Relaxed structures: Fd-3m Si(110) on Pnma K2SO4(100)

5 cells of Si(110) on 2 of K2SO4(100), with [001] along [010]; the film is strained by +4.5% and +3.3% in the plane and −1.8% along its normal. The learned potential PET-MAD placed the film on the substrate, for up to three pairs of terminations. DFT then relaxed up to 6 Å on each side of the interface, with the rest of the substrate held and the rest of the film rigid, and the same atoms of each slab alone.

The interface (H10K40O80S20Si120), relaxed in r2SCAN+rVV10:
270
Lattice="5.6761 0 0 0 19.8436 0 0 0 56" pbc="T T F"
K 4.249 3.037 6.986
K 4.249 12.959 6.986
O 4.268 5.693 7.337
O 4.268 15.615 7.337
O 0.194 1.548 8.33
O 2.623 1.56 8.34
O 0.194 11.469 8.33
O 2.623 11.481 8.34
K 4.257 8.81 8.352
O 1.417 9.376 8.439
K 4.257 18.732 8.352
O 1.417 19.298 8.439
S 4.258 5.687 8.815
S 4.258 15.609 8.815
S 1.409 0.87 8.863
S 1.409 10.791 8.863
O 4.255 4.269 9.301
O 3.048 6.364 9.338
O 4.255 14.191 9.301
O 3.048 16.286 9.338
O 5.46 6.365 9.353
O 5.46 16.287 9.353
K 1.418 4.14 9.639
K 1.418 14.062 9.639
O 1.403 0.972 10.345
O 1.403 10.894 10.345
K 4.256 1.955 10.626
K 4.256 11.877 10.626
K 1.421 7.963 10.75
K 1.421 17.884 10.75
O 4.256 9.091 11.002
O 4.256 19.013 11.002
K 4.257 5.862 12.008
K 4.257 15.784 12.008
O 0.206 3.483 12.211
O 2.627 3.475 12.21
O 1.423 5.569 12.236
O 0.206 13.405 12.211
O 2.627 13.397 12.21
O 1.423 15.491 12.236
S 4.257 9.126 12.481
S 4.257 19.048 12.481
S 1.419 4.166 12.732
S 1.419 14.088 12.732
O 4.257 0.606 12.972
O 3.049 8.445 13.001
O 5.465 8.445 13.001
O 4.257 10.528 12.972
O 3.049 18.366 13.001
O 5.465 18.366 13.001
K 1.419 0.895 13.199
K 1.419 10.817 13.199
O 1.419 4.128 14.205
O 1.419 14.05 14.205
K 4.257 2.959 14.361
K 4.257 12.88 14.361
K 1.419 6.963 14.54
K 1.419 16.885 14.54
O 4.257 5.793 14.697
O 4.257 15.715 14.697
K 4.257 9.027 15.703
K 4.257 18.948 15.703
O 0.211 1.477 15.901
O 2.627 1.477 15.901
O 1.419 9.316 15.929
O 0.211 11.399 15.901
O 2.627 11.399 15.901
O 1.419 19.237 15.929
S 4.257 5.756 16.17
S 4.257 15.677 16.17
S 1.419 0.795 16.419
S 1.419 10.717 16.419
O 4.257 4.355 16.66
O 3.049 6.438 16.689
O 5.465 6.438 16.689
O 4.257 14.276 16.66
O 3.049 16.36 16.689
O 5.465 16.36 16.689
K 1.419 4.066 16.886
K 1.419 13.988 16.886
O 1.419 0.832 17.893
O 1.419 10.754 17.893
K 4.257 2.002 18.049
K 4.257 11.924 18.049
K 1.419 7.92 18.228
K 1.419 17.841 18.228
O 4.257 9.089 18.384
O 4.257 19.011 18.384
K 4.257 5.856 19.39
K 4.257 15.778 19.39
O 0.211 3.484 19.588
O 2.627 3.484 19.588
O 1.419 5.567 19.617
O 0.211 13.406 19.588
O 2.627 13.406 19.588
O 1.419 15.489 19.617
S 4.295 9.168 19.865
S 4.22 19.089 19.865
S 1.419 4.165 20.111
S 1.419 14.087 20.111
O 4.186 0.663 20.326
O 4.328 10.585 20.327
O 3.076 8.525 20.411
O 5.51 8.49 20.388
O 3.006 18.411 20.389
O 5.439 18.447 20.41
K 1.343 0.939 20.567
K 1.495 10.859 20.565
O 1.427 4.101 21.589
O 1.412 14.023 21.589
K 4.205 2.971 21.758
K 4.308 12.892 21.757
O 4.299 5.766 21.916
K 1.605 6.959 21.864
O 4.223 15.687 21.916
K 1.236 16.882 21.864
S 4.382 5.757 23.397
K 4.721 9.044 23.362
S 4.14 15.676 23.398
K 3.79 18.965 23.358
O 5.33 1.388 23.568
O 3.175 11.316 23.57
O 5.636 6.443 23.809
O 2.886 16.364 23.809
O 2.054 1.431 23.949
O 4.371 4.372 23.898
O 3.219 6.5 23.937
O 4.148 14.291 23.897
O 5.304 16.416 23.939
O 1.972 9.256 23.951
O 0.778 11.355 23.971
O 0.861 19.175 23.953
S 0.786 0.77 24.251
K 1.511 4.061 24.328
S 2.048 10.693 24.257
K 1.334 13.985 24.323
K 1.567 7.316 25.648
K 1.279 17.239 25.648
O 0.569 0.934 25.79
O 2.278 10.847 25.796
Si 4.859 8.905 26.976
Si 3.668 18.828 26.975
Si 5.096 0.886 27.134
Si 5.033 4.935 27.062
Si 3.428 10.803 27.137
Si 3.491 14.859 27.057
Si 3.915 2.93 27.422
Si 4.595 12.853 27.448
Si 3.97 6.887 27.793
Si 4.556 16.809 27.793
Si 0.595 8.869 28.912
Si 2.255 18.793 28.91
Si 0.835 0.882 28.99
Si 2.159 2.865 28.966
Si 0.746 4.822 28.976
Si 1.986 6.863 28.999
Si 2.015 10.801 28.994
Si 0.695 12.786 28.968
Si 2.107 14.744 28.976
Si 0.865 16.785 28.999
Si 4.984 0.889 30.832
Si 4.972 4.849 30.847
Si 3.581 6.846 30.825
Si 3.543 10.811 30.834
Si 3.556 14.772 30.847
Si 4.946 16.768 30.825
Si 3.601 2.874 30.857
Si 4.939 8.837 30.855
Si 4.925 12.796 30.858
Si 3.588 18.759 30.854
Si 0.732 0.893 32.736
Si 2.12 2.878 32.736
Si 0.732 4.862 32.736
Si 2.12 6.847 32.736
Si 0.732 8.831 32.736
Si 2.12 10.815 32.736
Si 0.732 12.799 32.736
Si 2.12 14.784 32.736
Si 0.732 16.768 32.736
Si 2.12 18.753 32.736
Si 4.958 0.893 34.621
Si 3.57 2.878 34.622
Si 4.958 4.862 34.621
Si 3.57 6.846 34.622
Si 4.958 8.831 34.621
Si 3.57 10.815 34.622
Si 4.958 12.8 34.621
Si 3.57 14.784 34.622
Si 4.958 16.768 34.621
Si 3.57 18.752 34.622
Si 0.732 0.893 36.507
Si 2.12 2.878 36.507
Si 0.732 4.862 36.507
Si 2.12 6.847 36.507
Si 0.732 8.831 36.507
Si 2.12 10.815 36.507
Si 0.732 12.799 36.507
Si 2.12 14.784 36.507
Si 0.732 16.768 36.507
Si 2.12 18.753 36.507
Si 4.958 0.893 38.393
Si 3.57 2.878 38.393
Si 4.958 4.862 38.393
Si 3.57 6.846 38.393
Si 4.958 8.831 38.393
Si 3.57 10.815 38.393
Si 4.958 12.8 38.393
Si 3.57 14.784 38.393
Si 4.958 16.768 38.393
Si 3.57 18.752 38.393
Si 0.732 0.893 40.279
Si 2.12 2.878 40.278
Si 0.732 4.862 40.279
Si 2.12 6.847 40.278
Si 0.732 8.831 40.279
Si 2.12 10.815 40.278
Si 0.732 12.799 40.279
Si 2.12 14.784 40.278
Si 0.732 16.768 40.279
Si 2.12 18.753 40.278
Si 4.958 0.893 42.164
Si 3.57 2.878 42.164
Si 4.958 4.862 42.164
Si 3.57 6.846 42.164
Si 4.958 8.831 42.164
Si 3.57 10.815 42.164
Si 4.958 12.8 42.164
Si 3.57 14.784 42.164
Si 4.958 16.768 42.164
Si 3.57 18.752 42.164
Si 0.732 0.899 44.045
Si 2.119 2.884 44.045
Si 0.732 4.868 44.045
Si 2.119 6.853 44.045
Si 0.732 8.837 44.045
Si 2.119 10.821 44.045
Si 0.732 12.806 44.045
Si 2.119 14.79 44.045
Si 0.732 16.774 44.045
Si 2.119 18.759 44.045
Si 4.947 0.903 45.922
Si 3.58 2.887 45.922
Si 4.947 4.871 45.922
Si 3.58 6.856 45.922
Si 4.947 8.84 45.922
Si 3.58 10.825 45.922
Si 4.947 12.809 45.922
Si 3.58 14.793 45.922
Si 4.947 16.778 45.922
Si 3.58 18.762 45.922
Si 0.764 0.907 47.749
Si 2.086 2.892 47.748
Si 0.764 4.876 47.749
Si 2.086 6.861 47.748
Si 0.764 8.845 47.749
Si 2.086 10.829 47.748
Si 0.764 12.814 47.749
Si 2.086 14.798 47.748
Si 0.764 16.782 47.749
Si 2.086 18.767 47.748
H 5.667 0.908 49.029
H 2.861 2.893 49.028
H 5.667 4.876 49.029
H 2.861 6.862 49.028
H 5.667 8.845 49.029
H 2.861 10.83 49.028
H 5.667 12.814 49.029
H 2.861 14.799 49.028
H 5.667 16.783 49.029
H 2.861 18.768 49.028

The strained slab of Fd-3m Si(110) alone (H10Si120), relaxed in r2SCAN+rVV10:
130
Lattice="5.6761 0 0 0 19.8436 0 0 0 35.84" pbc="T T F"
Si 3.578 2.822 6.936
Si 3.577 6.792 6.935
Si 3.578 10.76 6.935
Si 3.576 14.729 6.934
Si 3.577 18.697 6.935
Si 4.655 0.838 7.549
Si 4.655 4.808 7.549
Si 4.655 8.776 7.549
Si 4.655 12.745 7.55
Si 4.654 16.713 7.55
Si 0.86 0.836 8.85
Si 2.167 2.821 8.822
Si 0.86 4.805 8.85
Si 2.167 6.79 8.822
Si 0.86 8.775 8.85
Si 2.167 10.759 8.822
Si 0.86 12.743 8.85
Si 2.167 14.727 8.822
Si 0.859 16.711 8.85
Si 2.167 18.695 8.822
Si 4.953 0.838 10.691
Si 3.575 2.822 10.712
Si 4.953 4.806 10.691
Si 3.575 6.79 10.712
Si 4.953 8.773 10.69
Si 3.575 10.758 10.711
Si 4.952 12.743 10.691
Si 3.575 14.727 10.711
Si 4.952 16.712 10.691
Si 3.575 18.697 10.711
Si 0.736 0.834 12.592
Si 2.124 2.819 12.592
Si 0.736 4.803 12.592
Si 2.124 6.787 12.592
Si 0.736 8.771 12.592
Si 2.124 10.756 12.592
Si 0.736 12.74 12.592
Si 2.124 14.725 12.592
Si 0.736 16.709 12.592
Si 2.124 18.694 12.592
Si 4.962 0.834 14.478
Si 3.574 2.818 14.478
Si 4.962 4.803 14.478
Si 3.574 6.787 14.478
Si 4.962 8.772 14.478
Si 3.574 10.756 14.478
Si 4.962 12.741 14.478
Si 3.574 14.725 14.478
Si 4.962 16.709 14.478
Si 3.574 18.693 14.478
Si 0.736 0.834 16.364
Si 2.124 2.819 16.363
Si 0.736 4.803 16.364
Si 2.124 6.787 16.363
Si 0.736 8.771 16.364
Si 2.124 10.756 16.363
Si 0.736 12.74 16.364
Si 2.124 14.725 16.363
Si 0.736 16.709 16.364
Si 2.124 18.694 16.363
Si 4.962 0.834 18.249
Si 3.574 2.818 18.249
Si 4.962 4.803 18.249
Si 3.574 6.787 18.249
Si 4.962 8.772 18.249
Si 3.574 10.756 18.249
Si 4.962 12.741 18.249
Si 3.574 14.725 18.249
Si 4.962 16.709 18.249
Si 3.574 18.693 18.249
Si 0.736 0.834 20.135
Si 2.124 2.819 20.134
Si 0.736 4.803 20.135
Si 2.124 6.787 20.134
Si 0.736 8.771 20.135
Si 2.124 10.756 20.134
Si 0.736 12.74 20.135
Si 2.124 14.725 20.134
Si 0.736 16.709 20.135
Si 2.124 18.694 20.134
Si 4.962 0.834 22.02
Si 3.574 2.818 22.02
Si 4.962 4.803 22.02
Si 3.574 6.787 22.02
Si 4.962 8.772 22.02
Si 3.574 10.756 22.02
Si 4.962 12.741 22.02
Si 3.574 14.725 22.02
Si 4.962 16.709 22.02
Si 3.574 18.693 22.02
Si 0.736 0.84 23.902
Si 2.123 2.825 23.901
Si 0.736 4.809 23.902
Si 2.123 6.793 23.901
Si 0.736 8.778 23.902
Si 2.123 10.762 23.901
Si 0.736 12.746 23.902
Si 2.123 14.731 23.901
Si 0.736 16.715 23.902
Si 2.123 18.7 23.901
Si 4.951 0.844 25.779
Si 3.584 2.828 25.778
Si 4.951 4.812 25.779
Si 3.584 6.797 25.778
Si 4.951 8.781 25.779
Si 3.584 10.765 25.778
Si 4.951 12.75 25.779
Si 3.584 14.734 25.778
Si 4.951 16.718 25.779
Si 3.584 18.703 25.778
Si 0.768 0.848 27.605
Si 2.09 2.833 27.605
Si 0.768 4.817 27.605
Si 2.09 6.802 27.605
Si 0.768 8.786 27.605
Si 2.09 10.77 27.605
Si 0.768 12.755 27.605
Si 2.09 14.739 27.605
Si 0.768 16.723 27.605
Si 2.09 18.708 27.605
H 5.671 0.849 28.885
H 2.865 2.834 28.885
H 5.671 4.817 28.885
H 2.865 6.802 28.885
H 5.671 8.786 28.885
H 2.865 10.771 28.885
H 5.671 12.755 28.885
H 2.865 14.74 28.885
H 5.671 16.724 28.885
H 2.865 18.709 28.885

The interface (H10K40O80S20Si120), relaxed in r2SCAN+rVV10:
270
Lattice="5.6761 0 0 0 19.8436 0 0 0 56" pbc="T T F"
O 4.25 6.529 7.112
K 1.416 6.907 7.096
O 4.25 16.45 7.112
K 1.416 16.828 7.096
K 4.255 9.183 8.14
K 4.255 19.105 8.14
O 0.205 1.419 8.304
O 2.629 1.413 8.313
O 4.252 4.368 8.297
O 1.412 9.233 8.273
O 0.205 11.341 8.304
O 2.629 11.335 8.313
O 4.252 14.29 8.297
O 1.412 19.155 8.273
S 4.253 5.831 8.436
S 4.253 15.752 8.436
S 1.414 0.725 8.787
S 1.414 10.647 8.787
K 1.42 3.888 9.207
O 3.036 6.262 9.183
O 5.475 6.259 9.177
K 1.42 13.81 9.207
O 3.036 16.183 9.183
O 5.475 16.181 9.177
O 1.407 0.703 10.275
O 1.407 10.625 10.275
K 4.26 2.004 10.357
K 4.26 11.926 10.357
K 1.419 7.905 10.637
K 1.419 17.826 10.637
O 4.256 9.077 10.756
O 4.256 18.999 10.756
K 4.258 5.894 11.775
K 4.258 15.816 11.775
O 0.206 3.488 11.951
O 2.627 3.48 11.95
O 1.423 5.572 12.003
O 0.206 13.409 11.951
O 2.627 13.402 11.95
O 1.423 15.493 12.003
S 4.257 9.128 12.23
S 4.257 19.05 12.23
S 1.419 4.166 12.483
S 1.419 14.088 12.483
O 4.257 0.606 12.723
O 4.257 10.528 12.723
O 3.049 8.445 12.752
O 5.465 8.445 12.752
O 3.049 18.366 12.752
O 5.465 18.366 12.752
K 1.419 0.895 12.95
K 1.419 10.817 12.95
O 1.419 4.128 13.956
O 1.419 14.05 13.956
K 4.257 2.959 14.112
K 4.257 12.88 14.112
K 1.419 6.963 14.292
K 1.419 16.885 14.292
O 4.257 5.793 14.448
O 4.257 15.715 14.448
K 4.257 9.027 15.454
K 4.257 18.948 15.454
O 0.211 1.477 15.652
O 2.627 1.477 15.652
O 1.419 9.316 15.68
O 0.211 11.399 15.652
O 2.627 11.399 15.652
O 1.419 19.237 15.68
S 4.257 5.756 15.921
S 4.257 15.677 15.921
S 1.419 0.795 16.171
S 1.419 10.717 16.171
O 4.257 4.355 16.411
O 3.049 6.438 16.44
O 5.465 6.438 16.44
O 4.257 14.276 16.411
O 3.049 16.36 16.44
O 5.465 16.36 16.44
K 1.419 4.066 16.637
K 1.419 13.988 16.637
O 1.419 0.832 17.644
O 1.419 10.754 17.644
K 4.257 2.002 17.8
K 4.257 11.924 17.8
K 1.419 7.92 17.979
K 1.419 17.841 17.979
O 4.257 9.089 18.135
O 4.257 19.011 18.135
K 4.257 5.856 19.142
K 4.257 15.778 19.142
O 0.211 3.484 19.339
O 2.627 3.484 19.339
O 0.211 13.406 19.339
O 2.627 13.406 19.339
O 1.419 5.567 19.368
O 1.419 15.489 19.368
S 4.236 9.151 19.618
S 4.277 19.073 19.618
S 1.419 4.166 19.856
S 1.419 14.088 19.856
O 4.305 0.647 20.087
O 3.025 8.465 20.129
O 5.462 8.502 20.137
O 4.209 10.569 20.087
O 3.052 18.424 20.137
O 5.488 18.387 20.129
K 1.468 0.868 20.301
K 1.369 10.79 20.301
O 1.427 4.091 21.334
O 1.411 14.013 21.334
K 4.243 2.976 21.463
K 4.27 12.898 21.463
O 4.399 5.692 21.703
K 1.321 7.06 21.667
O 4.114 15.615 21.703
K 1.514 16.982 21.667
S 4.287 5.757 23.179
S 4.225 15.679 23.179
O 2.81 1.642 23.406
O 1.119 9.401 23.431
O 0.021 11.563 23.405
O 1.712 19.323 23.431
O 3.013 6.402 23.558
O 5.498 16.324 23.559
O 4.311 4.36 23.714
O 5.422 6.514 23.741
O 4.2 14.282 23.713
O 3.088 16.436 23.74
K 1.432 4.315 23.888
K 3.953 8.842 23.887
K 1.402 14.237 23.889
K 4.554 18.765 23.883
S 1.867 0.761 24.099
S 0.963 10.683 24.099
O 0.585 1.414 24.361
O 2.244 11.335 24.363
O 2.594 0.5 25.489
K 4.316 2.615 25.543
O 0.233 10.421 25.488
K 4.189 12.537 25.543
Si 2.31 8.295 26.86
Si 0.516 18.217 26.86
Si 1.907 0.28 27.126
Si 2.047 4.387 27.105
Si 0.919 10.201 27.126
Si 0.778 14.31 27.105
Si 1.045 6.426 27.524
Si 1.781 16.349 27.524
Si 1.062 2.397 27.788
Si 1.764 12.319 27.787
Si 3.545 0.303 28.849
Si 4.957 10.225 28.849
Si 3.535 4.379 28.922
Si 4.874 6.369 28.919
Si 3.501 8.32 28.898
Si 4.966 14.301 28.921
Si 3.627 16.292 28.918
Si 5.001 18.243 28.897
Si 4.782 2.342 28.988
Si 3.719 12.264 28.988
Si 2.101 0.357 30.762
Si 0.729 2.356 30.762
Si 2.098 4.356 30.792
Si 0.725 6.339 30.779
Si 2.11 8.313 30.798
Si 0.724 10.28 30.762
Si 2.097 12.278 30.762
Si 0.727 14.279 30.792
Si 2.1 16.261 30.779
Si 0.715 18.235 30.798
Si 3.557 0.377 32.673
Si 4.944 2.362 32.673
Si 3.557 4.346 32.673
Si 4.944 6.331 32.673
Si 3.557 8.315 32.673
Si 4.944 10.299 32.673
Si 3.557 12.283 32.673
Si 4.944 14.268 32.673
Si 3.557 16.252 32.673
Si 4.944 18.237 32.673
Si 2.106 0.377 34.558
Si 0.719 2.362 34.559
Si 2.106 4.346 34.558
Si 0.719 6.33 34.559
Si 2.106 8.315 34.558
Si 0.719 10.299 34.559
Si 2.106 12.284 34.558
Si 0.719 14.268 34.559
Si 2.106 16.252 34.558
Si 0.719 18.236 34.559
Si 3.557 0.377 36.444
Si 4.944 2.362 36.444
Si 3.557 4.346 36.444
Si 4.944 6.331 36.444
Si 3.557 8.315 36.444
Si 4.944 10.299 36.444
Si 3.557 12.283 36.444
Si 4.944 14.268 36.444
Si 3.557 16.252 36.444
Si 4.944 18.237 36.444
Si 2.106 0.377 38.33
Si 0.719 2.362 38.33
Si 2.106 4.346 38.33
Si 0.719 6.33 38.33
Si 2.106 8.315 38.33
Si 0.719 10.299 38.33
Si 2.106 12.284 38.33
Si 0.719 14.268 38.33
Si 2.106 16.252 38.33
Si 0.719 18.236 38.33
Si 3.557 0.377 40.215
Si 4.944 2.362 40.215
Si 3.557 4.346 40.215
Si 4.944 6.331 40.215
Si 3.557 8.315 40.215
Si 4.944 10.299 40.215
Si 3.557 12.283 40.215
Si 4.944 14.268 40.215
Si 3.557 16.252 40.215
Si 4.944 18.237 40.215
Si 2.106 0.377 42.101
Si 0.719 2.362 42.101
Si 2.106 4.346 42.101
Si 0.719 6.33 42.101
Si 2.106 8.315 42.101
Si 0.719 10.299 42.101
Si 2.106 12.284 42.101
Si 0.719 14.268 42.101
Si 2.106 16.252 42.101
Si 0.719 18.236 42.101
Si 3.557 0.384 43.982
Si 4.944 2.368 43.982
Si 3.557 4.352 43.982
Si 4.944 6.337 43.982
Si 3.557 8.321 43.982
Si 4.944 10.305 43.982
Si 3.557 12.29 43.982
Si 4.944 14.274 43.982
Si 3.557 16.258 43.982
Si 4.944 18.243 43.982
Si 2.095 0.387 45.859
Si 0.729 2.371 45.859
Si 2.095 4.356 45.859
Si 0.729 6.34 45.859
Si 2.095 8.324 45.859
Si 0.729 10.309 45.859
Si 2.095 12.293 45.859
Si 0.729 14.277 45.859
Si 2.095 16.262 45.859
Si 0.729 18.246 45.859
Si 3.589 0.391 47.686
Si 4.911 2.376 47.685
Si 3.589 4.36 47.686
Si 4.911 6.345 47.685
Si 3.589 8.329 47.686
Si 4.911 10.313 47.685
Si 3.589 12.298 47.686
Si 4.911 14.282 47.685
Si 3.589 16.266 47.686
Si 4.911 18.251 47.685
H 2.815 0.392 48.966
H 0.009 2.377 48.965
H 2.815 4.361 48.966
H 0.009 6.346 48.965
H 2.815 8.329 48.966
H 0.009 10.314 48.965
H 2.815 12.298 48.966
H 0.009 14.283 48.965
H 2.815 16.267 48.966
H 0.009 18.252 48.965
